Relaxed structures: SiSbSe3

In SiSbSe3, a fraction x of the Si atoms was replaced by Ge. Every composition used one cell of 10 atoms with 2 of these sites, and the atoms and the lattice relaxed.

SiSbSe3 (R-3), relaxed in r2SCAN+D3(BJ) (VASP):
{"group": "R-3", "cell": {"a": 6.691, "c": 20.361}, "sites": [["Sb", "6c", 0, 0, 0.1664], ["Se", "18f", 0.0003, 0.6745, 0.5902], ["Si", "6c", 0, 0, 0.444]]}

SiSbSe3 (R-3), relaxed in rev-vdW-DF2 (VASP):
{"group": "R-3", "cell": {"a": 6.734, "c": 20.162}, "sites": [["Sb", "6c", 0, 0, 0.1665], ["Se", "18f", 0.0003, 0.673, 0.5923], ["Si", "6c", 0, 0, 0.443]]}

SiSbSe3 (R-3), relaxed in HSE06+D3(BJ) (VASP):
{"group": "R-3", "cell": {"a": 6.601, "c": 19.639}, "sites": [["Sb", "6c", 0, 0, 0.1665], ["Se", "18f", 0.0003, 0.3284, 0.5928], ["Si", "6c", 0, 0, 0.4423]]}

SiGeSb2Se6 (R3), relaxed in rev-vdW-DF2 (VASP):
{"group": "R3", "cell": {"a": 6.777, "c": 20.082}, "sites": [["Ge", "3a", 0, 0, 0.4446], ["Sb", "3a", 0, 0, 0.1648], ["Sb", "3a", 0, 0, 0.8318], ["Se", "9b", 0.0002, 0.662, 0.4064], ["Se", "9b", 0.0065, 0.3391, 0.2593], ["Si", "3a", 0, 0, 0.5616]]}

SiGeSb2Se6 (R3), relaxed in HSE06+D3(BJ) (VASP):
{"group": "R3", "cell": {"a": 6.64, "c": 19.592}, "sites": [["Ge", "3a", 0, 0, 0.4437], ["Sb", "3a", 0, 0, 0.1654], ["Sb", "3a", 0, 0, 0.832], ["Se", "9b", 0.0004, 0.6617, 0.406], ["Se", "9b", 0.0056, 0.3379, 0.2597], ["Si", "3a", 0, 0, 0.5618]]}

GeSbSe3 (R-3), relaxed in rev-vdW-DF2 (VASP) (doubtful: two programs disagree under rev-vdW-DF2):
{"group": "R-3", "cell": {"a": 6.824, "c": 19.918}, "sites": [["Ge", "6c", 0, 0, 0.4397], ["Sb", "6c", 0, 0, 0.1667], ["Se", "18f", 0.0009, 0.6619, 0.4057]]}

GeSbSe3 (R-3), relaxed in HSE06+D3(BJ) (VASP):
{"group": "R-3", "cell": {"a": 6.679, "c": 19.538}, "sites": [["Ge", "6c", 0, 0, 0.4395], ["Sb", "6c", 0, 0, 0.167], ["Se", "18f", 0.0018, 0.6621, 0.4057]]}
